Relaxed structures from a DFT study of a vacancy of O in free-standing monolayer SnO

They can include metastable forms and reference structures, such as a clean host or a free molecule. Learned potentials proposed many of the starting structures, and made any amorphous part.

A slab (O49Sn50, charge -2, net moment 2 μB), relaxed in r2SCAN+rVV10:
99
Lattice="18.7767 0 0 0 18.7767 0 0 0 18" pbc="T T F"
Sn 1.642 1.865 7.687
Sn 17.109 1.861 7.735
Sn 1.849 16.816 7.731
Sn 16.901 16.778 7.739
Sn 5.451 1.877 7.803
Sn 13.368 1.883 7.805
Sn 9.402 5.44 7.824
Sn 5.512 5.494 7.825
Sn 13.272 5.559 7.83
Sn 1.83 5.701 7.755
Sn 16.932 5.733 7.765
Sn 9.361 9.233 7.833
Sn 5.778 9.324 7.8
Sn 12.981 9.359 7.801
Sn 2.011 9.471 7.788
Sn 16.82 9.485 7.784
Sn 2.012 13.076 7.785
Sn 16.813 13.058 7.781
Sn 5.796 13.2 7.797
Sn 12.961 13.155 7.797
Sn 9.363 13.269 7.83
Sn 5.543 17.038 7.823
Sn 13.238 16.97 7.823
Sn 9.406 17.1 7.826
Sn 9.427 1.889 7.853
O 18.77 16.438 8.646
O -0.001 6.061 8.726
O 1.653 3.805 8.83
O 17.068 3.846 8.835
O 0.035 9.513 8.811
O 9.349 11.245 8.823
O 0.032 13.041 8.808
O 17.04 18.648 8.822
O 1.663 18.694 8.825
O 3.516 1.868 8.881
O 7.456 1.888 8.896
O 11.394 1.891 8.918
O 7.445 5.444 8.913
O 11.355 5.488 8.931
O 5.653 7.399 8.933
O 3.967 9.454 8.948
O 14.838 9.492 8.893
O 5.89 11.262 8.878
O 12.869 11.257 8.936
O 14.822 13.041 8.881
O 3.979 13.088 8.935
O 13.071 15.041 8.938
O 5.688 15.125 8.926
O 7.468 17.092 8.931
O 13.315 0.053 9.006
O 15.246 1.872 8.959
O 13.335 3.71 9.019
O 3.659 5.608 9.036
O 9.378 7.268 8.986
O 13.109 7.476 8.953
O 2.014 7.689 8.972
O 16.797 7.733 9.002
O 16.776 14.808 9.005
O 2.027 14.855 8.976
O 9.382 15.247 8.959
O 15.058 16.828 9.039
O 3.693 16.914 9.018
O 11.338 17.048 8.952
O 5.49 0.095 9.051
O 9.425 0.106 9.11
O 5.47 3.662 9.054
O 9.421 3.674 9.117
O 15.104 5.69 9.055
O 7.59 9.234 9.093
O 11.131 9.261 9.077
O 2.031 11.278 9.068
O 16.811 11.275 9.078
O 11.116 13.237 9.088
O 7.606 13.271 9.102
Sn 0.012 14.902 10.037
Sn 15.271 0.006 10.137
Sn 3.477 0.053 10.126
Sn 3.471 3.683 10.133
Sn 15.287 3.729 10.146
Sn 7.497 7.307 10.142
Sn 11.262 7.347 10.148
Sn 3.798 7.517 10.138
Sn 14.987 7.584 10.141
Sn 0.017 7.655 10.055
Sn 0.031 11.278 10.097
Sn 3.959 11.273 10.125
Sn 7.605 11.254 10.138
Sn 11.114 11.251 10.145
Sn 14.851 11.269 10.115
Sn 14.956 14.944 10.131
Sn 3.82 15.017 10.129
Sn 7.518 15.212 10.14
Sn 11.245 15.168 10.146
Sn 7.422 0.108 10.158
Sn 11.408 0.09 10.158
Sn 7.413 3.662 10.156
Sn 11.413 3.684 10.157
Sn 18.761 0.376 10.305
Sn 18.769 3.372 10.313

A slab (O49Sn50, charge -2, net moment 2 μB), relaxed in HSE06:
99
Lattice="18.8887 0 0 0 18.8887 0 0 0 18" pbc="T T F"
Sn 1.864 16.814 7.536
Sn 17.031 16.814 7.536
Sn 1.971 5.812 7.638
Sn 16.927 5.811 7.638
Sn 1.942 13.037 7.644
Sn 16.951 13.035 7.643
Sn 5.815 13.232 7.645
Sn 13.081 13.23 7.644
Sn 9.447 1.722 7.744
Sn 5.452 1.896 7.74
Sn 13.444 1.899 7.74
Sn 2.038 9.44 7.663
Sn 5.917 9.426 7.682
Sn 9.448 9.374 7.711
Sn 12.978 9.423 7.682
Sn 16.859 9.437 7.663
Sn 9.448 13.392 7.682
Sn 5.479 17.023 7.686
Sn 13.417 17.024 7.686
Sn 9.448 17.159 7.712
Sn 1.672 1.902 7.836
Sn 17.227 1.899 7.836
Sn 5.761 5.535 7.778
Sn 9.446 5.453 7.78
Sn 13.135 5.533 7.778
O 0.005 6.355 8.177
O 2.158 18.785 8.271
O 16.738 18.783 8.273
O 0.003 16.628 8.556
O 0.004 9.446 8.658
O 9.449 11.406 8.674
O 0.001 12.982 8.72
O 3.933 13.061 8.712
O 14.962 13.059 8.713
O 7.395 17.132 8.746
O 11.502 17.132 8.747
O 7.47 1.727 8.787
O 11.425 1.729 8.786
O 9.448 7.392 8.822
O 5.878 7.526 8.806
O 13.017 7.522 8.806
O 4.053 9.487 8.757
O 14.842 9.483 8.757
O 5.951 11.358 8.798
O 12.945 11.355 8.796
O 1.95 14.804 8.831
O 16.941 14.806 8.826
O 5.679 15.088 8.793
O 13.218 15.087 8.791
O 5.369 0.04 8.877
O 13.526 0.043 8.874
O 3.529 2.13 8.867
O 15.368 2.13 8.866
O 9.446 3.529 8.92
O 2.131 7.663 8.895
O 16.767 7.662 8.896
O 2.009 11.21 8.93
O 16.885 11.207 8.929
O 7.686 13.377 8.914
O 11.211 13.376 8.914
O 9.449 15.387 8.884
O 3.68 16.803 8.928
O 15.212 16.805 8.93
O 5.673 3.66 8.981
O 13.223 3.66 8.983
O 7.615 5.477 8.996
O 11.279 5.475 8.995
O 3.984 5.692 8.954
O 14.914 5.691 8.953
O 7.725 9.406 9
O 11.171 9.405 9
O 1.702 4.296 9.087
O 17.197 4.295 9.086
O 9.449 18.835 9.078
Sn 0.005 7.612 9.825
Sn 0.002 14.984 9.875
Sn 3.463 18.81 9.907
Sn 15.432 18.812 9.907
Sn 3.977 7.597 10.004
Sn 14.919 7.595 10.004
Sn 0.003 11.221 9.959
Sn 3.97 11.293 9.956
Sn 14.926 11.29 9.956
Sn 7.703 11.399 10.008
Sn 11.193 11.398 10.008
Sn 3.774 14.941 9.975
Sn 15.12 14.941 9.975
Sn 7.521 15.265 9.985
Sn 11.376 15.265 9.985
Sn 7.387 18.87 10.021
Sn 11.508 18.872 10.02
Sn 7.534 3.56 10.077
Sn 11.36 3.561 10.076
Sn 3.649 3.873 10.104
Sn 15.249 3.873 10.103
Sn 7.644 7.455 10.063
Sn 11.251 7.453 10.063
Sn 0.005 4.18 10.348
Sn 0.001 1.221 10.464

A slab (O49Sn50, charge -2), relaxed in HSE06:
99
Lattice="18.8887 0 0 0 18.8887 0 0 0 18" pbc="T T F"
Sn 1.859 16.846 7.549
Sn 17.026 16.842 7.546
Sn 16.923 5.849 7.644
Sn 1.968 5.851 7.643
Sn 9.444 9.41 7.733
Sn 2.04 9.475 7.672
Sn 5.92 9.46 7.7
Sn 12.969 9.459 7.7
Sn 16.85 9.474 7.672
Sn 1.941 13.067 7.659
Sn 16.948 13.066 7.659
Sn 5.81 13.268 7.663
Sn 13.078 13.266 7.663
Sn 9.444 13.431 7.702
Sn 5.472 17.059 7.705
Sn 13.416 17.057 7.704
Sn 9.445 17.193 7.733
Sn 9.445 1.753 7.764
Sn 1.667 1.932 7.83
Sn 5.451 1.931 7.752
Sn 13.439 1.931 7.751
Sn 17.223 1.928 7.827
Sn 9.445 5.487 7.802
Sn 5.765 5.568 7.795
Sn 13.126 5.568 7.795
O 0.001 6.395 8.175
O 2.15 18.819 8.28
O 16.731 18.815 8.269
O 18.887 16.66 8.569
O 0.001 9.48 8.661
O 9.444 11.446 8.693
O 0.001 13.012 8.735
O 3.929 13.093 8.731
O 14.959 13.091 8.73
O 7.468 1.758 8.805
O 11.421 1.758 8.805
O 9.444 7.428 8.843
O 5.88 7.56 8.823
O 13.01 7.56 8.825
O 4.054 9.52 8.77
O 14.836 9.519 8.769
O 5.949 11.393 8.814
O 12.939 11.392 8.815
O 1.948 14.837 8.842
O 16.94 14.834 8.844
O 5.669 15.124 8.813
O 13.218 15.122 8.812
O 7.388 17.166 8.764
O 11.502 17.165 8.764
O 5.362 0.078 8.893
O 13.527 0.077 8.892
O 3.522 2.169 8.868
O 15.368 2.169 8.866
O 9.445 3.561 8.939
O 2.129 7.698 8.902
O 16.762 7.698 8.902
O 2.009 11.24 8.944
O 16.881 11.239 8.945
O 7.68 13.416 8.932
O 11.208 13.414 8.932
O 9.444 15.424 8.909
O 3.672 16.841 8.948
O 15.216 16.837 8.947
O 5.673 3.691 8.995
O 13.217 3.692 8.994
O 7.614 5.51 9.02
O 11.275 5.51 9.019
O 3.986 5.727 8.964
O 14.905 5.726 8.964
O 7.723 9.443 9.024
O 11.165 9.442 9.024
O 1.696 4.346 9.101
O 17.196 4.346 9.103
O 9.445 18.865 9.1
Sn 0.001 7.65 9.827
Sn -0.001 15.015 9.888
Sn 3.453 18.851 9.918
Sn 15.437 18.85 9.914
Sn 7.383 0.015 10.04
Sn 11.507 0.015 10.04
Sn 3.975 7.63 10.015
Sn 14.916 7.629 10.015
Sn 0.001 11.25 9.971
Sn 3.968 11.324 9.972
Sn 14.921 11.322 9.973
Sn 7.699 11.437 10.027
Sn 11.189 11.436 10.028
Sn 3.768 14.976 9.993
Sn 15.119 14.974 9.993
Sn 7.514 15.302 10.005
Sn 11.375 15.301 10.005
Sn 7.531 3.591 10.095
Sn 11.359 3.591 10.095
Sn 3.644 3.907 10.111
Sn 15.248 3.906 10.111
Sn 7.642 7.489 10.084
Sn 11.247 7.489 10.084
Sn 0.003 4.231 10.355
Sn 18.886 1.277 10.454

A slab (O49Sn50, charge +2), relaxed in HSE06:
99
Lattice="18.8887 0 0 0 18.8887 0 0 0 18" pbc="T T F"
Sn 16.912 1.784 7.673
Sn 1.948 2.013 7.668
Sn 13.062 1.724 7.814
Sn 5.806 2.072 7.811
Sn 5.756 5.662 7.81
Sn 9.663 5.689 7.823
Sn 5.67 9.266 7.807
Sn 1.821 9.363 7.776
Sn 13.288 9.573 7.843
Sn 16.856 9.601 7.797
Sn 2.01 13.087 7.794
Sn 5.578 13.117 7.839
Sn 17.049 13.318 7.782
Sn 13.199 13.419 7.816
Sn 9.206 16.996 7.83
Sn 13.113 17.016 7.819
Sn 9.437 1.895 7.887
Sn 13.324 5.59 7.855
Sn 1.627 5.663 7.879
Sn 16.946 5.677 7.877
Sn 9.541 9.423 7.854
Sn 9.324 13.267 7.857
Sn 1.916 17.013 7.879
Sn 17.241 17.024 7.887
Sn 5.541 17.101 7.856
O 15.088 1.662 8.727
O 3.775 2.137 8.72
O 7.708 5.698 8.84
O 11.163 16.98 8.846
O 3.503 5.567 8.904
O 13.4 7.55 8.899
O 16.837 7.615 8.859
O 3.741 9.224 8.907
O 18.727 9.517 8.897
O 5.632 11.13 8.94
O 13.231 11.559 8.949
O 0.147 13.165 8.902
O 15.131 13.456 8.914
O 2.027 15.075 8.861
O 5.464 15.141 8.897
O 15.371 17.116 8.92
O 5.638 0.238 8.971
O 17.402 0.196 8.978
O 1.692 0.427 9.025
O 17.168 3.376 9.024
O 1.461 3.607 8.97
O 13.228 3.565 8.968
O 9.604 3.834 9.01
O 1.655 7.545 9.03
O 7.602 9.301 8.96
O 11.475 9.516 9.037
O 1.929 11.174 8.978
O 9.43 11.345 9
O 16.945 11.508 8.989
O 7.387 13.174 9.038
O 11.261 13.387 8.964
O 17.217 15.137 9.031
O 9.271 18.848 9.019
O 11.26 1.743 9.103
O 7.613 2.051 9.097
O 5.706 3.935 9.139
O 15.206 5.412 9.088
O 11.548 5.651 9.087
O 5.641 7.373 9.094
O 9.645 7.545 9.052
O 9.218 15.143 9.06
O 13.231 15.307 9.107
O 7.317 17.04 9.089
O 3.658 17.282 9.086
O 13.163 18.745 9.142
O 15.074 9.617 9.159
O 3.791 13.073 9.157
O 18.64 5.687 9.276
O 0.223 17.003 9.281
Sn 3.752 0.265 10.116
Sn 15.112 3.539 10.118
Sn 3.768 3.83 10.119
Sn 3.682 7.449 10.139
Sn 7.508 11.235 10.143
Sn 18.882 11.34 10.112
Sn 11.354 11.452 10.146
Sn 15.192 15.232 10.148
Sn 15.098 18.857 10.128
Sn 7.458 0.068 10.221
Sn 11.41 3.732 10.219
Sn 7.693 3.919 10.201
Sn 7.66 7.488 10.155
Sn 11.508 7.58 10.186
Sn 15.11 7.664 10.186
Sn 18.705 7.715 10.187
Sn 3.779 11.112 10.169
Sn 15.089 11.572 10.176
Sn 0.164 14.971 10.19
Sn 3.756 15.022 10.185
Sn 7.354 15.109 10.188
Sn 11.206 15.196 10.163
Sn 11.179 18.764 10.207
Sn 18.763 3.861 10.326
Sn 0.102 18.83 10.332

A slab (O49Sn50, charge +2), relaxed in HSE06:
99
Lattice="18.8887 0 0 0 18.8887 0 0 0 18" pbc="T T F"
Sn 1.958 1.773 7.668
Sn 16.93 2.005 7.671
Sn 5.814 1.71 7.787
Sn 13.076 2.069 7.792
Sn 9.202 5.684 7.809
Sn 13.119 5.662 7.8
Sn 13.21 9.257 7.816
Sn 17.064 9.351 7.803
Sn 2.023 9.601 7.821
Sn 16.865 13.068 7.822
Sn 1.824 13.315 7.801
Sn 5.68 13.411 7.812
Sn 5.771 17.004 7.795
Sn 9.689 16.983 7.809
Sn 9.445 1.889 7.858
Sn 5.544 5.588 7.852
Sn 1.938 5.679 7.889
Sn 17.262 5.659 7.891
Sn 9.331 9.416 7.853
Sn 5.584 9.569 7.854
Sn 13.305 13.098 7.857
Sn 9.558 13.251 7.853
Sn 1.626 17.008 7.888
Sn 16.951 16.989 7.892
Sn 13.345 17.079 7.856
O 3.789 1.637 8.708
O 15.101 2.142 8.714
O 11.163 5.694 8.818
O 7.727 16.973 8.814
O 13.24 0.235 8.945
O 5.649 3.544 8.941
O 15.378 5.568 8.905
O 5.475 7.547 8.907
O 2.051 7.609 8.874
O 15.138 9.207 8.918
O 0.163 9.512 8.927
O 18.725 13.155 8.928
O 3.751 13.46 8.914
O 13.413 15.12 8.911
O 16.839 15.059 8.877
O 3.509 17.099 8.9
O 1.464 0.174 8.961
O 17.173 0.424 9.041
O 1.715 3.352 9.038
O 17.425 3.605 8.963
O 9.267 3.828 8.987
O 9.221 7.534 9.044
O 11.266 9.289 8.96
O 7.399 9.511 9.042
O 13.245 11.11 8.96
O 16.95 11.156 9.013
O 9.444 11.333 9.001
O 1.938 11.511 9.013
O 5.645 11.557 8.956
O 11.489 13.155 9.043
O 7.622 13.379 8.959
O 9.668 15.134 9.043
O 9.622 18.839 8.988
O 7.623 1.726 9.072
O 11.266 2.052 9.073
O 13.169 3.939 9.128
O 3.678 5.398 9.097
O 7.318 5.64 9.083
O 13.231 7.365 9.094
O 17.234 7.538 9.059
O 1.654 15.128 9.056
O 5.658 15.303 9.09
O 11.571 17.027 9.086
O 15.21 17.268 9.101
O 5.719 18.727 9.122
O 3.806 9.616 9.183
O 15.084 13.052 9.187
O 0.253 5.678 9.29
O 18.637 16.989 9.291
Sn 15.119 0.263 10.114
Sn 3.77 3.515 10.109
Sn 15.1 3.827 10.113
Sn 15.189 7.433 10.148
Sn 11.208 7.473 10.147
Sn 11.361 11.22 10.15
Sn 0 11.333 10.142
Sn 7.526 11.447 10.148
Sn 3.699 15.234 10.145
Sn 7.68 15.195 10.145
Sn 3.789 18.84 10.108
Sn 11.426 0.066 10.199
Sn 7.462 3.714 10.197
Sn 11.177 3.912 10.18
Sn 7.367 7.568 10.186
Sn 0.181 7.702 10.211
Sn 3.773 7.66 10.202
Sn 15.095 11.09 10.194
Sn 3.796 11.577 10.191
Sn 15.116 15.007 10.206
Sn 18.71 14.964 10.211
Sn 11.521 15.099 10.189
Sn 7.71 18.754 10.178
Sn 0.117 3.848 10.332
Sn 18.775 18.819 10.332

A slab (O49Sn50, charge +1, net moment 1 μB), relaxed in HSE06:
99
Lattice="18.8887 0 0 0 18.8887 0 0 0 18" pbc="T T F"
Sn 5.767 1.836 7.726
Sn 1.801 1.988 7.682
Sn 9.59 1.76 7.761
Sn 13.252 1.842 7.773
Sn 5.763 5.526 7.762
Sn 9.491 5.646 7.769
Sn 1.852 5.655 7.821
Sn 13.112 5.808 7.81
Sn 5.67 9.414 7.844
Sn 9.305 9.569 7.834
Sn 9.314 13.367 7.845
Sn 9.482 16.946 7.783
Sn 5.519 17.145 7.803
Sn 16.941 2.005 7.883
Sn 16.902 5.838 7.884
Sn 2.02 9.342 7.892
Sn 17.034 9.427 7.91
Sn 13.113 9.585 7.864
Sn 17.126 13.085 7.925
Sn 1.933 13.166 7.908
Sn 13.284 13.206 7.89
Sn 5.501 13.361 7.862
Sn 13.39 16.876 7.852
Sn 1.678 17.099 7.907
Sn 17.1 16.956 7.97
O 3.713 1.918 8.662
O 13.173 3.819 8.84
O 7.482 17.067 8.821
O 7.695 1.768 8.876
O 9.577 3.664 8.867
O 3.808 5.47 8.869
O 5.739 7.376 8.908
O 9.378 7.598 8.872
O 5.594 11.396 8.897
O 11.287 13.308 8.913
O 1.814 15.164 8.949
O 11.464 16.875 8.892
O 13.352 18.778 8.937
O 17.064 0.147 9.034
O 1.523 0.362 9
O 11.452 1.763 8.999
O 15.075 1.933 8.998
O 5.766 3.623 8.981
O 1.719 3.705 8.967
O 16.841 3.941 9.002
O 7.661 5.525 8.954
O 11.286 5.721 9.049
O 18.844 5.712 9.027
O 14.952 5.834 9.007
O 13.051 7.729 9.007
O 0.129 9.338 9.008
O 15.054 9.499 8.963
O 11.144 9.629 9.005
O 2.035 11.216 9.03
O 9.239 11.529 9.001
O 15.243 13.117 9.047
O 7.333 13.446 9.01
O 17.156 15.002 9.038
O 5.418 15.367 9.003
O 3.49 17.289 9.002
O 9.564 18.755 8.986
O 5.609 0.083 9.059
O 1.998 7.434 9.069
O 3.91 9.312 9.123
O 7.466 9.475 9.1
O 13.17 11.401 9.14
O 0.129 13.08 9.129
O 13.387 15.033 9.105
O 9.378 15.192 9.106
O 15.301 16.952 9.137
O 16.962 7.618 9.174
O 17.111 11.208 9.15
O 3.724 13.298 9.189
O 18.863 17.056 9.342
Sn 3.809 3.675 10.038
Sn 3.672 0.212 10.097
Sn 7.693 3.652 10.086
Sn 11.361 3.743 10.103
Sn 18.766 3.838 10.13
Sn 14.95 3.88 10.13
Sn 7.57 7.481 10.12
Sn 11.194 7.662 10.148
Sn 7.418 15.285 10.148
Sn 11.442 18.763 10.119
Sn 7.61 18.855 10.102
Sn 15.125 0.025 10.189
Sn 3.897 7.383 10.158
Sn 0.049 7.54 10.24
Sn 14.972 7.674 10.204
Sn 3.843 11.296 10.228
Sn 15.126 11.293 10.242
Sn 7.41 11.457 10.164
Sn 11.199 11.468 10.176
Sn 15.243 15.007 10.248
Sn 11.356 15.109 10.167
Sn 3.639 15.261 10.204
Sn 18.786 0.082 10.318
Sn 0.133 11.193 10.251
Sn 0.059 15.007 10.283

A slab (O49Sn50, charge +1, net moment 1 μB), relaxed in HSE06:
99
Lattice="18.8887 0 0 0 18.8887 0 0 0 18" pbc="T T F"
Sn 13.15 1.717 7.732
Sn 17.025 1.778 7.743
Sn 1.865 1.998 7.741
Sn 5.743 2.058 7.731
Sn 9.448 1.888 7.773
Sn 13.318 5.621 7.811
Sn 5.711 5.703 7.795
Sn 9.634 5.687 7.772
Sn 5.664 9.295 7.848
Sn 9.548 9.44 7.833
Sn 9.341 13.226 7.834
Sn 13.227 13.368 7.848
Sn 5.574 17.047 7.81
Sn 9.259 16.978 7.772
Sn 13.182 16.959 7.795
Sn 1.679 5.701 7.905
Sn 16.94 5.655 7.902
Sn 1.806 9.363 7.896
Sn 13.299 9.572 7.867
Sn 16.913 9.552 7.902
Sn 1.981 13.113 7.902
Sn 5.591 13.095 7.866
Sn 17.087 13.3 7.896
Sn 1.95 17.011 7.901
Sn 17.212 16.962 7.906
O 15.115 1.674 8.755
O 3.776 2.101 8.751
O 7.703 5.701 8.83
O 11.189 16.961 8.831
O 5.644 0.193 8.869
O 13.248 3.585 8.866
O 9.585 3.805 8.924
O 3.628 5.646 8.892
O 13.346 7.577 8.896
O 11.259 13.339 8.95
O 5.544 15.091 8.895
O 15.264 17.016 8.894
O 9.309 18.86 8.923
O 17.221 0.032 9.018
O 1.866 0.23 8.962
O 11.297 1.754 8.961
O 7.598 2.021 8.959
O 17.022 3.549 8.961
O 1.669 3.743 9.018
O 5.712 3.915 9.031
O 11.525 5.636 9.022
O 9.645 7.545 8.986
O 16.864 7.588 8.97
O 3.738 9.25 8.983
O 7.63 9.325 8.951
O 11.458 9.525 9.037
O 5.644 11.132 9.012
O 9.444 11.333 8.999
O 13.246 11.533 9.015
O 7.43 13.141 9.038
O 15.154 13.412 8.983
O 2.028 15.079 8.969
O 9.245 15.12 8.987
O 7.367 17.031 9.021
O 13.18 18.747 9.03
O 15.125 5.512 9.103
O 5.685 7.433 9.101
O 1.697 7.517 9.131
O 18.758 9.472 9.059
O 1.911 11.195 9.079
O 16.983 11.47 9.081
O 0.137 13.192 9.059
O 17.196 15.145 9.132
O 13.206 15.229 9.103
O 3.765 17.157 9.102
O 18.679 5.646 9.226
O 15.086 9.588 9.173
O 3.806 13.079 9.175
O 0.212 17.019 9.227
Sn 7.482 0.076 10.11
Sn 3.82 0.212 10.085
Sn 15.07 3.566 10.086
Sn 11.412 3.701 10.111
Sn 3.773 3.833 10.088
Sn 7.67 3.874 10.105
Sn 7.681 7.49 10.131
Sn 11.483 7.564 10.149
Sn 7.407 15.103 10.149
Sn 11.21 15.173 10.131
Sn 11.223 18.789 10.106
Sn 15.118 18.829 10.089
Sn 0.109 0.051 10.237
Sn 18.78 3.724 10.236
Sn 3.729 7.454 10.188
Sn 15.076 7.593 10.204
Sn 3.793 11.145 10.231
Sn 7.546 11.229 10.16
Sn 0.003 11.332 10.238
Sn 11.343 11.437 10.16
Sn 15.1 11.52 10.232
Sn 3.815 15.074 10.204
Sn 15.163 15.208 10.189
Sn 18.72 7.606 10.269
Sn 0.173 15.058 10.269

A slab (O49Sn50, charge +1, net moment 1 μB), relaxed in HSE06:
99
Lattice="18.8887 0 0 0 18.8887 0 0 0 18" pbc="T T F"
Sn 1.768 1.892 7.672
Sn 5.733 1.881 7.8
Sn 5.651 5.455 7.831
Sn 9.539 5.579 7.848
Sn 5.622 17.2 7.839
Sn 9.642 1.868 7.856
Sn 13.401 1.873 7.869
Sn 1.748 5.655 7.895
Sn 13.268 5.812 7.91
Sn 5.674 9.329 7.909
Sn 2.067 9.447 7.94
Sn 9.295 9.399 7.898
Sn 2.062 13.185 7.943
Sn 5.654 13.333 7.913
Sn 9.29 13.289 7.902
Sn 13.299 16.841 7.918
Sn 1.735 17.011 7.909
Sn 9.527 17.067 7.853
Sn 16.993 1.89 8.01
Sn 17.004 5.887 7.999
Sn 13.126 9.533 7.95
Sn 17.067 9.532 7.981
Sn 13.144 13.144 7.955
Sn 17.082 13.111 7.985
Sn 17.033 16.783 8.015
O 3.645 1.891 8.701
O 7.675 1.874 8.915
O 7.604 5.448 8.909
O 5.703 11.331 8.903
O 7.575 17.2 8.903
O 1.512 0.23 8.965
O 11.577 1.865 9.034
O 1.526 3.57 8.953
O 13.374 3.854 8.955
O 16.949 3.923 9.03
O 3.607 5.405 8.958
O 5.628 7.247 9.008
O 9.394 7.441 9.011
O 1.964 7.535 9.044
O 15.088 9.546 9.037
O 9.195 11.35 8.991
O 15.112 13.113 9.043
O 11.147 13.204 9.05
O 1.95 15.112 9.029
O 9.383 15.229 9.042
O 5.589 15.41 9.017
O 3.577 17.261 8.981
O 13.393 18.785 8.972
O 16.979 18.761 9.045
O 9.617 0.038 9.08
O 5.625 0.137 9.123
O 5.642 3.63 9.118
O 9.627 3.7 9.067
O 11.417 5.684 9.078
O 15.126 5.887 9.132
O 13.153 7.71 9.139
O 0.178 9.516 9.051
O 11.135 9.488 9.061
O 2.152 11.31 9.13
O 0.187 13.109 9.067
O 15.169 16.778 9.148
O 11.429 16.961 9.057
O 15.189 1.884 9.193
O 17.074 7.738 9.237
O 3.944 9.325 9.212
O 7.443 9.283 9.171
O 13.087 11.341 9.221
O 3.923 13.316 9.223
O 7.423 13.395 9.167
O 17.106 14.914 9.228
O 13.189 14.959 9.16
O 18.887 5.754 9.27
O 17.092 11.317 9.256
O 0.011 16.913 9.311
Sn 3.663 0.167 10.113
Sn 3.676 3.619 10.104
Sn 7.639 0.074 10.173
Sn 7.653 3.681 10.17
Sn 11.493 3.77 10.199
Sn 15.106 3.882 10.244
Sn 7.526 7.339 10.185
Sn 3.813 7.378 10.22
Sn 11.248 7.578 10.237
Sn 7.446 11.338 10.224
Sn 11.126 11.346 10.244
Sn 11.261 15.091 10.241
Sn 3.787 15.269 10.228
Sn 7.502 15.325 10.193
Sn 11.495 18.863 10.201
Sn 18.754 3.824 10.254
Sn 0.11 7.687 10.32
Sn 15.071 7.73 10.304
Sn 0.179 11.31 10.297
Sn 3.959 11.318 10.288
Sn 15.085 11.327 10.304
Sn 15.104 14.928 10.313
Sn 0.121 14.953 10.328
Sn 15.126 18.783 10.257
Sn 18.765 18.842 10.283

A slab (O49Sn50), relaxed in HSE06:
99
Lattice="18.8887 0 0 0 18.8887 0 0 0 18" pbc="T T F"
Sn 1.66 1.933 7.739
Sn 5.676 1.886 7.746
Sn 9.644 1.85 7.778
Sn 13.442 1.872 7.814
Sn 5.666 5.478 7.792
Sn 9.533 5.583 7.793
Sn 1.783 5.657 7.849
Sn 13.237 5.827 7.84
Sn 9.28 9.436 7.836
Sn 9.27 13.308 7.839
Sn 13.313 16.833 7.846
Sn 9.512 17.064 7.795
Sn 5.588 17.192 7.797
Sn 17.019 1.921 7.906
Sn 16.958 5.901 7.892
Sn 5.68 9.339 7.87
Sn 2.049 9.41 7.914
Sn 17.073 9.525 7.934
Sn 13.098 9.567 7.879
Sn 13.143 13.145 7.883
Sn 17.112 13.104 7.939
Sn 2.031 13.198 7.917
Sn 5.629 13.343 7.874
Sn 17.024 16.794 7.911
Sn 1.744 17.041 7.864
O 3.636 1.914 8.714
O 7.674 1.86 8.818
O 13.348 3.863 8.875
O 16.859 3.981 8.912
O 3.708 5.467 8.927
O 7.627 5.458 8.888
O 9.39 7.471 8.925
O 15.061 9.573 8.946
O 5.688 11.343 8.878
O 9.184 11.387 8.928
O 7.556 17.192 8.852
O 16.911 18.75 8.901
O 13.402 18.771 8.898
O 9.614 0.023 9.011
O 1.615 0.165 8.961
O 11.582 1.845 8.956
O 5.67 3.635 9.045
O 1.651 3.699 8.978
O 9.631 3.681 8.976
O 11.391 5.694 9.032
O 5.686 7.298 8.956
O 1.983 7.504 9.041
O 13.1 7.751 9.048
O 0.171 9.468 9.031
O 11.106 9.532 9.002
O 15.118 13.095 8.954
O 11.133 13.22 8.969
O 1.941 15.139 8.991
O 9.371 15.236 8.99
O 5.587 15.381 8.97
O 11.431 16.951 8.977
O 3.622 17.226 8.963
O 5.617 0.14 9.052
O 18.836 5.775 9.055
O 15.052 5.932 9.052
O 7.462 9.328 9.128
O 2.128 11.289 9.073
O 0.188 13.121 9.069
O 7.416 13.402 9.108
O 13.184 14.939 9.087
O 15.151 16.746 9.069
O 18.857 16.933 9.145
O 15.168 1.898 9.187
O 17.016 7.745 9.179
O 3.94 9.323 9.153
O 17.107 11.304 9.213
O 13.066 11.363 9.165
O 3.887 13.311 9.174
O 17.092 14.906 9.153
Sn 7.62 0.083 10.093
Sn 3.649 0.167 10.082
Sn 3.692 3.655 10.076
Sn 7.655 3.656 10.091
Sn 18.689 3.703 10.128
Sn 11.489 3.754 10.117
Sn 7.551 7.364 10.132
Sn 7.49 15.33 10.139
Sn 11.506 18.856 10.118
Sn 18.7 0.128 10.15
Sn 15.088 3.901 10.168
Sn 3.845 7.374 10.18
Sn 0.069 7.594 10.244
Sn 11.23 7.604 10.163
Sn 15.036 7.746 10.22
Sn 3.934 11.314 10.233
Sn 15.079 11.331 10.229
Sn 7.444 11.363 10.174
Sn 11.108 11.378 10.177
Sn 15.115 14.924 10.229
Sn 11.266 15.095 10.166
Sn 3.771 15.282 10.185
Sn 15.14 18.787 10.175
Sn 0.178 11.29 10.261
Sn 0.093 15.042 10.257
